Relaxed point defects in Tb2Ge2O7 (P1)

Each is one defect in a periodic cell, named by the atoms that it adds and removes. Nearby atoms may have rearranged, and its site needn't be the most stable one. Unless it was free, the lattice is the bulk crystal's, which may come from another functional.

F in place of one O atom (FGe16O55Tb16, charge +1), loosely relaxed in r2SCAN+rVV10:
88
Lattice="-6.5971 -3.9057 6.1609 6.765 -3.7839 6.1763 -6.0438 9.5631 6.1534" pbc="T T T"
O -0.124 0.192 2.306
Ge -1.169 1.424 3.055
O -1.904 -1.982 3.171
O -2.503 0.905 4.056
O 1.809 -0.573 4.501
Tb -2.742 -1.582 5.203
O -4.626 2.077 5.171
O -0.436 -1.722 5.324
O 4.444 -3.55 5.835
O -1.923 3.15 5.795
O -2.225 -3.649 5.937
Ge -5.763 -0.807 6.021
Ge 0.901 -0.766 6.036
Ge -3.136 1.931 6.028
Ge -5.523 5.903 6.013
Tb 0.282 2.875 6.156
O -2.534 0.274 6.401
O 1.865 -2.03 6.835
O -4.645 4.587 6.826
O -4.788 -2.026 6.871
O -6.284 0.592 6.945
O -6.035 7.308 6.925
O 0.386 0.635 6.963
O 4.781 -1.534 7.864
O -3.594 1.941 7.851
O -4.122 -4.627 8.05
O 2.596 -4.533 8.02
O -2.093 -1.523 7.983
O -1.784 5.059 7.98
Ge -2.846 0.175 8.164
Ge 4.073 0.104 8.27
Ge -2.397 6.765 8.312
O -0.025 -3.606 8.446
O -6.363 3.01 8.446
O 0.28 3.066 8.436
O 2.62 -0.338 9.125
O -3.876 6.31 9.111
Tb -4.441 -2.631 9.235
Tb 2.139 -2.577 9.185
Ge -1.122 -2.403 9.204
Tb -5.972 0.865 9.223
Tb 0.863 0.959 9.182
Tb -4.143 4.046 9.158
Ge -7.475 4.205 9.203
Ge -0.815 4.226 9.242
Tb -5.651 7.628 9.201
O -4.081 -0.322 9.269
O -8.21 0.822 9.311
F -1.544 0.846 9.256
O -6.502 -1.446 9.902
O 0.122 -1.321 9.866
O -6.257 5.262 9.918
O -2.071 3.402 10.129
O -8.758 3.495 10.141
O -2.349 -3.187 10.161
O -4.495 2.24 10.616
O 1.915 -4.424 10.66
O 2.195 2.312 10.677
Tb -2.608 -5.276 11.348
Tb -9.017 1.389 11.32
O -4.205 4.945 11.344
O -4.491 -1.757 11.399
O -0.086 1.205 11.392
O -10.891 4.96 11.385
O -0.318 -5.555 11.469
O -6.732 1.136 11.494
Tb -2.371 1.443 11.453
O -1.864 -0.706 12.04
Ge -5.383 2.09 12.173
Tb 0.369 -0.952 12.329
Tb -6.031 5.682 12.295
Tb 0.61 5.754 12.335
Ge -3.172 -1.755 12.514
Ge -9.596 4.87 12.527
Ge -2.908 4.982 12.482
O -2.558 -3.446 12.693
O -9.001 3.171 12.711
O -2.295 3.281 12.703
O -4.393 0.847 12.98
O -5.924 3.472 13.103
O -1.602 1.298 14.081
O -3.743 -1.705 14.197
Ge -2.292 2.972 14.459
O -3.743 2.523 15.316
Tb -4.104 0.264 15.4
Tb -5.579 3.805 15.362
O -7.855 3.679 15.481
O -6.18 1.384 16.1

F in place of one O atom (FGe16O55Tb16, charge -1), loosely relaxed in r2SCAN+rVV10:
88
Lattice="-6.5971 -3.9057 6.1609 6.765 -3.7839 6.1763 -6.0438 9.5631 6.1534" pbc="T T T"
O -0.055 0.212 2.236
Ge -1.176 1.387 2.996
O -2.449 0.707 3.975
O 1.884 -0.613 4.515
Tb -2.671 -1.493 5.124
O -0.384 -1.703 5.303
O -4.667 1.952 5.264
O 4.454 -3.566 5.862
O -1.986 3.124 5.866
Ge 0.974 -0.8 6.043
Ge -5.453 5.957 5.974
Tb 0.255 2.837 6.085
Ge -5.567 -0.964 6.171
Ge -3.249 1.994 6.255
O -2.564 0.332 6.497
O -4.562 -2.623 6.597
O -4.557 4.641 6.778
O 1.812 -2.115 6.886
O 0.439 0.628 6.914
O -6.02 7.287 6.954
F -7.032 1.096 7.074
O -1.683 5.232 7.826
O 4.696 -1.501 7.907
O 2.628 -4.6 8.008
O -2.098 -1.65 8.001
O -3.808 2.025 7.959
O -4.017 -4.696 8.117
Ge -2.738 0.089 8.272
Ge 3.953 0.16 8.329
O 0.261 3.084 8.371
O -0.005 -3.652 8.489
O -6.307 3.12 8.478
O -4.22 -0.413 9.045
O 2.5 -0.38 9.135
Tb -6.022 0.903 9.131
Ge -0.822 4.312 9.104
O -3.816 6.312 9.074
Tb -4.425 -2.683 9.231
Tb 2.181 -2.648 9.248
Tb 0.721 0.945 9.17
Tb -4.188 4.086 9.175
Ge -7.466 4.264 9.222
Tb -5.606 7.618 9.2
Ge -1.091 -2.446 9.254
O -1.572 0.84 9.315
O -7.898 7.586 9.253
O -8.273 0.727 9.429
O -6.525 -1.514 9.914
O 0.141 -1.364 9.914
O -6.244 5.333 9.925
O -8.725 3.438 10.08
O -2.084 3.581 10.06
O -2.32 -3.187 10.241
O 1.982 -4.568 10.631
O -4.484 2.225 10.607
O 2.21 2.243 10.603
Tb -2.353 1.446 11.327
O -4.23 4.971 11.346
Tb -2.478 -5.301 11.385
O -4.463 -1.7 11.351
O -6.699 1.107 11.433
O -0.07 1.273 11.429
Tb -8.976 1.454 11.44
O -10.929 4.707 11.358
O -0.225 -5.644 11.495
O -8.231 5.92 11.936
O -1.875 -0.683 12.005
Ge -5.365 2.055 12.166
Tb 0.634 5.695 12.246
Tb 0.357 -0.824 12.322
Tb -6.052 5.68 12.329
Ge -3.147 -1.78 12.473
Ge -2.909 4.96 12.455
Ge -9.692 5.138 12.517
O -2.291 3.264 12.649
O -2.741 -3.523 12.712
O -8.984 3.352 12.653
O -4.404 0.81 12.983
O -5.884 3.449 13.094
O -1.578 1.312 14.074
O -3.664 -1.746 14.181
Ge -8.998 3.032 14.399
Ge -2.285 2.987 14.422
O -3.692 2.467 15.317
Tb -4.062 0.214 15.366
Tb -5.527 3.752 15.407
O -7.813 3.693 15.494
O -6.159 1.398 16.019

F in place of one O atom (FGe16O55Tb16, atomic moments summing to 0.8 μB), loosely relaxed in r2SCAN+rVV10:
88
Lattice="-6.5971 -3.9057 6.1609 6.765 -3.7839 6.1763 -6.0438 9.5631 6.1534" pbc="T T T"
O -0.081 0.217 2.254
Ge -1.186 1.396 3.03
O -2.451 0.697 4.006
O 1.858 -0.58 4.484
Tb -2.649 -1.488 5.177
Tb -2.44 5.293 5.211
O -0.383 -1.705 5.317
O -4.653 1.892 5.262
O -2.183 -3.63 5.849
O -1.968 3.118 5.799
O 4.492 -3.546 5.852
Ge -5.595 -0.91 6.01
Ge 0.969 -0.772 6.023
Ge -5.474 5.95 5.987
Tb 0.275 2.843 6.103
Ge -3.22 1.995 6.233
O -2.528 0.346 6.51
O -4.72 -2.361 6.687
O -4.557 4.635 6.768
O 1.861 -2.06 6.852
O 0.462 0.65 6.914
O -6.005 7.321 6.931
F -6.753 0.877 7.045
O 4.65 -1.515 7.943
O -3.752 2.072 7.947
O -1.76 5.125 7.917
O -4.029 -4.66 8.031
O 2.644 -4.577 7.979
O -2.128 -1.637 8.019
Ge -2.762 0.109 8.272
Ge 3.943 0.166 8.32
Ge -2.405 6.835 8.274
O 0.24 3.063 8.393
O 0.003 -3.637 8.459
O -6.344 3.097 8.461
O -4.336 -0.408 8.83
O -3.87 6.33 9.075
Tb -4.422 -2.663 9.167
Tb 2.21 -2.625 9.205
Ge -1.096 -2.448 9.238
O 2.527 -0.336 9.214
Tb -6.02 0.938 9.224
Tb 0.695 0.942 9.189
Tb -4.162 4.071 9.166
Ge -7.483 4.258 9.221
Ge -0.821 4.266 9.184
Tb -5.651 7.636 9.19
O -7.924 7.562 9.304
O -8.261 0.798 9.353
O -1.616 0.801 9.374
O -6.537 -1.489 9.924
O 0.149 -1.378 9.906
O -6.243 5.307 9.927
O -8.739 3.468 10.126
O -2.081 3.541 10.146
O -2.327 -3.202 10.214
O 1.995 -4.565 10.56
O -4.496 2.209 10.626
O 2.178 2.297 10.616
O -4.42 -1.598 11.293
O -10.878 4.831 11.348
O -4.189 4.972 11.334
Tb -2.548 -5.289 11.372
Tb -2.34 1.433 11.398
O -0.276 -5.549 11.481
O -6.739 1.121 11.477
O -0.069 1.237 11.452
O -1.828 -0.713 12.083
Ge -5.385 2.06 12.185
Tb 0.395 -0.86 12.327
Tb -6.007 5.691 12.311
Tb 0.674 5.748 12.286
Ge -2.856 4.954 12.434
Ge -3.156 -1.771 12.469
Ge -9.568 4.928 12.473
O -2.698 -3.501 12.703
O -8.948 3.223 12.671
O -2.257 3.267 12.674
O -4.434 0.805 12.996
O -5.907 3.469 13.082
O -1.632 1.313 14.105
O -3.708 -1.744 14.167
Ge -2.32 3.01 14.446
O -3.762 2.487 15.273
Tb -4.077 0.226 15.352
Tb -5.574 3.763 15.355
O -7.846 3.669 15.494
O -6.158 1.392 16.047

F in place of one O atom (FGe16O55Tb16, charge -3), loosely relaxed in r2SCAN+rVV10:
88
Lattice="-6.5971 -3.9057 6.1609 6.765 -3.7839 6.1763 -6.0438 9.5631 6.1534" pbc="T T T"
O -0.219 0.151 2.339
Tb 0.394 -1.895 3.118
Ge -1.17 1.384 3.202
O 1.793 -0.511 4.379
O -2.23 0.603 4.37
Tb 3.847 -1.512 5.165
O -4.291 2.069 5.207
Tb -2.431 -1.493 5.262
Tb -2.452 5.108 5.311
O -0.255 -1.7 5.377
O -2.154 -3.634 5.922
Ge -5.79 -0.843 5.999
Ge -5.452 5.998 5.975
O -1.895 3.118 6.108
Tb 6.666 -3.767 6.2
Ge 1.063 -0.575 6.222
Tb -6.136 2.801 6.207
F -3.895 -0.311 6.408
O 2.209 -2.766 6.514
Ge -3.091 1.861 6.513
O -4.481 4.781 6.824
O -5.232 -2.274 6.929
O -6.372 0.58 6.88
O 0.004 0.892 6.871
O -5.963 7.356 6.948
O -1.862 -1.456 7.777
O -4.292 2.311 7.814
O -3.995 -4.706 7.864
O -1.801 5.225 7.983
O 2.848 -4.643 8.145
Ge -2.586 0.214 8.189
O 4.417 -1.646 8.254
Ge 3.886 0.216 8.321
Ge -2.501 6.963 8.261
O 0.04 -3.574 8.356
O 0.346 3.188 8.446
O -6.571 3.063 8.478
O -4.076 -0.348 9.003
Ge -1.026 -2.353 9.134
O 2.41 -0.285 9.114
Tb -5.933 0.908 9.125
Tb 0.629 0.997 9.148
Tb -4.466 -2.631 9.163
Tb -4.168 4.097 9.211
Ge -0.834 4.337 9.197
Ge -7.545 4.367 9.17
O -1.865 -5.748 9.284
Tb 2.283 -2.608 9.27
O -3.797 6.408 9.316
O -8.284 0.736 9.405
O -7.928 7.433 9.406
O -1.553 0.725 9.517
O -6.487 -1.427 9.906
O 0.254 -1.434 9.947
O -6.204 5.32 9.858
O -2.073 3.416 10.001
O -2.348 -2.978 10.083
O -8.813 3.793 10.234
O 1.722 -4.463 10.534
O -4.48 2.13 10.569
O 2.211 2.334 10.597
O -10.934 4.968 11.297
O -4.397 -1.765 11.368
O -4.235 4.576 11.401
O -0.448 -5.523 11.47
O -6.76 1.179 11.457
O 0.001 1.2 11.5
Tb -2.291 1.435 11.506
O -1.522 5.918 11.82
O -1.7 -0.752 12.104
Ge -5.379 2.117 12.126
Ge -9.505 4.79 12.248
Tb -5.91 5.703 12.234
Tb -6.23 -0.981 12.309
Ge -2.975 -1.901 12.351
Ge -2.958 5.148 12.487
O -9.018 3.101 12.618
O -2.227 3.381 12.647
O -2.433 -3.605 12.688
O -4.441 0.826 12.943
O -5.98 3.451 13.099
O -3.583 -1.823 14.075
O -1.699 1.404 14.054
Ge -2.391 3.161 14.421
O -3.846 2.514 15.178
Tb -4.108 0.292 15.304
Tb -5.671 3.786 15.378
O -6.183 1.479 16.042

F in place of one O atom (FGe16O55Tb16, charge -2, atomic moments summing to 0.7 μB), loosely relaxed in r2SCAN+rVV10:
88
Lattice="-6.5971 -3.9057 6.1609 6.765 -3.7839 6.1763 -6.0438 9.5631 6.1534" pbc="T T T"
O -0.153 0.143 2.33
Ge -1.205 1.426 2.99
O -1.898 -1.968 3.256
O -2.621 0.76 3.748
O 1.848 -0.591 4.529
O -4.773 -0.703 4.562
O -4.646 2.156 5.145
Tb -2.443 -1.176 5.238
F -0.758 0.407 5.222
O -0.207 -2.03 5.44
Tb -2.43 5.073 5.397
O -2.411 -3.458 5.866
O 4.4 -3.48 5.868
O -2.143 2.954 6.016
Ge -5.758 -0.863 6.053
Ge 1.043 -0.935 6.107
Tb 0.009 2.39 6.08
Ge -5.461 5.961 6.087
Tb 6.589 -3.776 6.232
Ge -3.388 1.664 6.33
Tb -6.345 2.775 6.271
O 2.243 -2.022 6.843
O -6.359 0.532 6.928
O -4.484 4.746 6.915
O -5.082 -2.212 6.972
O -6.019 7.351 6.993
O 0.689 0.417 7.176
O -1.884 -1.422 7.699
O 4.908 -1.371 7.82
O -4.286 2.197 7.849
O -1.728 5.192 7.838
O -4.105 -4.654 8.019
O 2.557 -4.606 8.09
Ge -2.555 0.261 8.242
O -0.045 -3.644 8.285
O 0.24 3.024 8.347
Ge -2.419 6.878 8.265
O -6.555 3.019 8.504
Ge -1.117 -2.386 9.02
O -4.047 -0.397 9.006
Ge -0.861 4.238 9.091
Ge -7.593 4.304 9.129
O -3.829 6.326 9.139
Tb -4.511 -2.611 9.236
Tb 2.111 -2.55 9.22
O 2.656 -0.339 9.16
Tb -5.895 0.85 9.214
Tb -4.259 4.056 9.202
Tb 0.799 0.908 9.333
Tb -5.629 7.609 9.266
O -8.217 0.828 9.454
O -1.495 0.783 9.565
O 0.126 -1.418 9.824
O -6.542 -1.448 9.865
O -6.29 5.266 9.871
O -2.386 -3.079 9.993
O -2.158 3.53 10.02
O -8.864 3.75 10.159
O -4.55 2.187 10.676
O 2.221 2.301 10.724
O -0.314 -5.541 11.394
Tb -2.565 -5.21 11.39
O -4.532 -1.644 11.42
O -11.039 4.933 11.38
O -4.319 5.012 11.414
Tb -2.28 1.479 11.517
O -6.69 0.832 11.623
O -0.001 1.174 11.585
O -1.835 -0.685 12.144
Ge -5.366 1.846 12.244
Tb -6.341 5.348 12.192
Ge -9.68 4.941 12.442
Ge -3.005 5.115 12.526
Ge -3.224 -1.645 12.559
O -8.943 3.277 12.643
O -2.587 -3.354 12.685
O -2.263 3.447 12.687
O -4.149 0.847 13.039
O -5.938 3.264 13.128
O -1.531 1.508 14.004
O -3.657 -1.709 14.281
Ge -2.532 -3.679 14.459
Ge -2.342 3.128 14.466
O -3.765 2.492 15.268
Tb -4.169 0.251 15.409
Tb -5.565 3.774 15.357
O -7.86 3.738 15.464
O -6.238 1.378 16.011

F in place of one O atom (FGe16O55Tb16, charge +1), loosely relaxed in HSE06:
88
Lattice="-6.5971 -3.9057 6.1609 6.765 -3.7839 6.1763 -6.0438 9.5631 6.1534" pbc="T T T"
O -0.096 0.211 2.225
Ge -1.177 1.385 3.033
O -2.424 0.648 3.992
O 1.839 -0.576 4.49
Tb -2.605 -1.428 5.198
O -0.373 -1.726 5.314
O -4.632 1.947 5.283
O -1.985 3.141 5.83
O -2.214 -3.6 5.862
O 4.447 -3.517 5.867
Ge -5.661 -0.978 5.933
Ge 0.957 -0.775 6.029
Ge -5.466 5.937 5.994
Tb 0.256 2.821 6.107
Ge -3.252 2.065 6.318
O -2.603 0.391 6.544
O -4.731 -2.099 6.848
O -4.619 4.6 6.783
O 1.918 -1.993 6.857
F -6.275 0.45 6.902
O 0.425 0.632 6.918
O -5.997 7.316 6.917
O -4.036 -4.612 8.017
O 2.632 -4.541 8.019
O -2.049 -1.601 7.987
O 4.625 -1.515 7.994
O -3.791 2.113 8.008
O -1.784 5.143 7.951
Ge -2.708 0.094 8.302
Ge 3.972 0.188 8.325
Ge -2.436 6.843 8.286
O -0.005 -3.641 8.42
O -6.445 2.98 8.371
O 0.241 3.08 8.388
O -4.228 -0.376 9.005
O -3.926 6.346 9.031
Tb -4.426 -2.643 9.229
Tb 2.245 -2.569 9.211
Ge -1.08 -2.455 9.216
O 2.542 -0.29 9.199
Tb 0.713 0.974 9.163
Tb -4.172 4.095 9.205
Ge -7.504 4.191 9.174
Ge -0.836 4.264 9.181
Tb -5.673 7.653 9.177
O -8.188 0.797 9.322
Tb -5.94 0.938 9.3
O -7.938 7.519 9.33
O -1.568 0.835 9.363
O -6.527 -1.512 9.933
O 0.16 -1.41 9.919
O -6.253 5.191 9.908
O -8.76 3.467 10.127
O -2.084 3.535 10.142
O -2.323 -3.193 10.179
O 1.946 -4.466 10.612
O 2.189 2.333 10.644
O -4.515 2.248 10.658
Tb -8.998 1.408 11.326
Tb -2.603 -5.257 11.376
O -4.44 -1.695 11.371
O -0.057 1.241 11.438
Tb -2.331 1.478 11.366
O -10.881 4.97 11.354
O -4.196 5.007 11.361
O -0.32 -5.563 11.496
O -6.724 1.11 11.487
O -1.836 -0.681 12.065
Ge -5.383 2.047 12.212
Tb 0.38 -0.82 12.258
Tb -6.056 5.659 12.274
Tb 0.586 5.673 12.272
Ge -3.134 -1.749 12.496
Ge -9.569 4.922 12.472
Ge -2.89 4.988 12.483
O -2.504 -3.434 12.72
O -8.99 3.217 12.68
O -2.268 3.3 12.699
O -4.438 0.796 13.005
O -5.928 3.459 13.083
O -1.668 1.307 14.12
O -3.688 -1.752 14.185
Ge -2.336 2.997 14.46
O -3.823 2.517 15.218
Tb -5.619 3.778 15.31
Tb -4.09 0.257 15.366
O -7.883 3.664 15.514
O -6.184 1.372 16.072

F in place of one O atom (FGe16O55Tb16, atomic moments summing to 0.8 μB), relaxed in HSE06:
88
Lattice="-6.5971 -3.9057 6.1609 6.765 -3.7839 6.1763 -6.0438 9.5631 6.1534" pbc="T T T"
O -0.086 0.208 2.24
Ge -1.181 1.388 3.022
O -2.443 0.678 3.98
O 1.86 -0.591 4.481
Tb -2.633 -1.466 5.18
O -0.379 -1.705 5.309
O -4.627 1.926 5.266
O -1.967 3.128 5.823
O -2.179 -3.612 5.868
O 4.501 -3.535 5.872
Ge -5.59 -0.945 5.987
Ge 0.976 -0.784 6.016
Ge -5.472 5.933 5.979
Tb 0.277 2.825 6.089
Ge -3.216 2.011 6.261
O -2.54 0.356 6.525
O -4.733 -2.375 6.685
O 1.852 -2.067 6.849
O -4.579 4.614 6.759
O 0.473 0.638 6.902
O -5.98 7.312 6.916
F -6.711 0.893 7.055
O -1.772 5.142 7.946
O -4.012 -4.653 8.031
O 2.654 -4.564 7.982
O 4.657 -1.499 7.962
O -3.736 2.076 7.967
O -2.155 -1.626 8.053
Ge -2.788 0.12 8.284
Ge 3.936 0.173 8.321
Ge -2.43 6.85 8.283
O -0.01 -3.637 8.447
O 0.228 3.056 8.378
O -6.346 3.101 8.457
O -4.359 -0.401 8.826
O -3.914 6.331 9.025
O 2.49 -0.333 9.148
Tb -4.414 -2.663 9.183
Tb 2.214 -2.618 9.22
Ge -1.098 -2.451 9.237
Tb 0.68 0.944 9.174
Tb -6.036 0.95 9.229
Tb -4.164 4.079 9.188
Ge -7.479 4.259 9.217
Ge -0.823 4.258 9.177
Tb -5.67 7.639 9.177
O -7.941 7.538 9.318
O -8.271 0.78 9.37
O -1.631 0.784 9.384
O -6.537 -1.518 9.939
O 0.141 -1.397 9.918
O -6.246 5.286 9.947
O -8.732 3.468 10.116
O -2.078 3.528 10.13
O -2.319 -3.217 10.204
O 1.995 -4.571 10.554
O -4.502 2.215 10.631
O 2.182 2.292 10.618
O -4.408 -1.614 11.306
O -10.851 4.845 11.343
O -4.166 4.994 11.341
Tb -2.524 -5.278 11.377
O -0.068 1.232 11.444
Tb -9.017 1.4 11.376
Tb -2.33 1.446 11.391
O -0.268 -5.572 11.463
O -6.732 1.117 11.479
O -1.828 -0.696 12.093
Ge -5.38 2.053 12.184
Tb 0.389 -0.867 12.313
Tb -6.001 5.691 12.295
Tb 0.684 5.728 12.271
Ge -2.846 4.972 12.448
Ge -3.145 -1.757 12.478
Ge -9.556 4.937 12.477
O -2.672 -3.483 12.71
O -8.944 3.231 12.682
O -2.256 3.28 12.681
O -4.437 0.801 12.989
O -5.891 3.47 13.067
O -1.634 1.334 14.126
O -3.693 -1.734 14.168
Ge -2.341 3.019 14.448
O -3.804 2.491 15.219
Tb -5.593 3.769 15.337
Tb -4.073 0.229 15.362
O -7.861 3.647 15.507
O -6.159 1.36 16.058

F in place of one O atom (FGe16O55Tb16, charge -1), loosely relaxed in HSE06:
88
Lattice="-6.5971 -3.9057 6.1609 6.765 -3.7839 6.1763 -6.0438 9.5631 6.1534" pbc="T T T"
O -0.063 0.202 2.223
Ge -1.173 1.38 2.984
O -2.445 0.689 3.95
O 1.887 -0.623 4.517
Tb -2.654 -1.469 5.128
O -0.378 -1.703 5.295
O -4.64 1.973 5.265
O -2.18 -3.61 5.812
O 4.462 -3.557 5.886
O -1.983 3.131 5.886
Ge 0.98 -0.814 6.039
Ge -5.458 5.936 5.973
Ge -5.559 -0.979 6.141
Tb 0.256 2.819 6.074
Ge -3.247 2.012 6.281
O -2.58 0.343 6.515
O -4.57 -2.619 6.601
O -4.587 4.619 6.774
O 1.789 -2.126 6.889
O 0.457 0.617 6.906
O -5.996 7.283 6.937
F -6.976 1.097 7.095
O -1.703 5.244 7.845
O 4.702 -1.485 7.919
O 2.63 -4.59 8.005
O -2.109 -1.635 8.033
O -3.799 2.031 7.976
O -3.993 -4.685 8.116
Ge -2.763 0.094 8.28
Ge 3.947 0.17 8.332
O 0.241 3.072 8.351
O -0.015 -3.659 8.483
O -6.299 3.129 8.484
O -4.256 -0.414 9.017
O -3.867 6.323 9.019
O 2.479 -0.371 9.095
Tb -6.029 0.921 9.148
Ge -0.83 4.306 9.089
Ge -1.093 -2.453 9.248
Tb 0.703 0.946 9.158
Tb -4.191 4.094 9.187
Ge -7.462 4.265 9.221
Tb -5.633 7.623 9.193
Tb -4.415 -2.687 9.255
Tb 2.182 -2.652 9.257
O -1.588 0.82 9.325
O -7.914 7.559 9.27
O -8.278 0.726 9.43
O -6.531 -1.539 9.928
O 0.136 -1.39 9.93
O -6.243 5.314 9.945
O -2.088 3.571 10.04
O -8.72 3.442 10.071
O -2.312 -3.2 10.23
O 1.992 -4.595 10.606
O -4.481 2.236 10.626
O 2.203 2.242 10.611
Tb -2.34 1.466 11.324
O -4.204 4.993 11.346
Tb -2.442 -5.293 11.397
O -4.445 -1.701 11.359
O -6.694 1.106 11.443
O -0.07 1.261 11.423
Tb -8.962 1.47 11.44
O -10.906 4.723 11.35
O -0.213 -5.676 11.466
O -1.872 -0.667 12.025
Ge -5.358 2.049 12.174
Tb 0.64 5.679 12.228
Tb 0.362 -0.834 12.31
Tb -6.044 5.68 12.316
Ge -3.136 -1.768 12.484
Ge -2.901 4.973 12.467
Ge -9.681 5.152 12.519
O -2.712 -3.504 12.715
O -2.286 3.278 12.655
O -8.981 3.364 12.653
O -4.404 0.805 12.976
O -5.867 3.453 13.079
O -1.577 1.33 14.096
O -3.65 -1.739 14.186
Ge -2.307 2.991 14.426
Ge -9.028 3.058 14.403
O -3.737 2.462 15.262
Tb -4.062 0.21 15.374
Tb -5.544 3.749 15.388
O -7.835 3.665 15.512
O -6.164 1.362 16.026
